Relaxed crystal structures

CeCo2Zn (P63/mmc), relaxed in r2SCAN:
{"group": "P6_3/mmc", "cell": {"a": 5.05, "c": 17.152}, "sites": [["Ce", "2c", "1/3", "2/3", 0.25], ["Ce", "4f", "1/3", "2/3", 0.0463], ["Co", "12k", 0.1672, 0.3344, 0.6283], ["Zn", "2a", 0, 0, 0], ["Zn", "2b", 0, 0, 0.25], ["Zn", "2d", "1/3", "2/3", 0.75]]}

FeCo6Ge (P-6m2), relaxed in r2SCAN:
{"group": "P-6m2", "cell": {"a": 5.008, "c": 4.107}, "sites": [["Fe", "1a", 0, 0, 0], ["Co", "3j", 0.5011, 0.4989, 0], ["Co", "3k", 0.833, 0.167, 0.5], ["Ge", "1d", "1/3", "2/3", 0.5]]}

FeCo7 (P-6m2), relaxed in r2SCAN:
{"group": "P-6m2", "cell": {"a": 4.944, "c": 4.088}, "sites": [["Fe", "1a", 0, 0, 0], ["Co", "3j", 0.4998, 0.5002, 0], ["Co", "3k", 0.8321, 0.1679, 0.5], ["Co", "1d", "1/3", "2/3", 0.5]]}
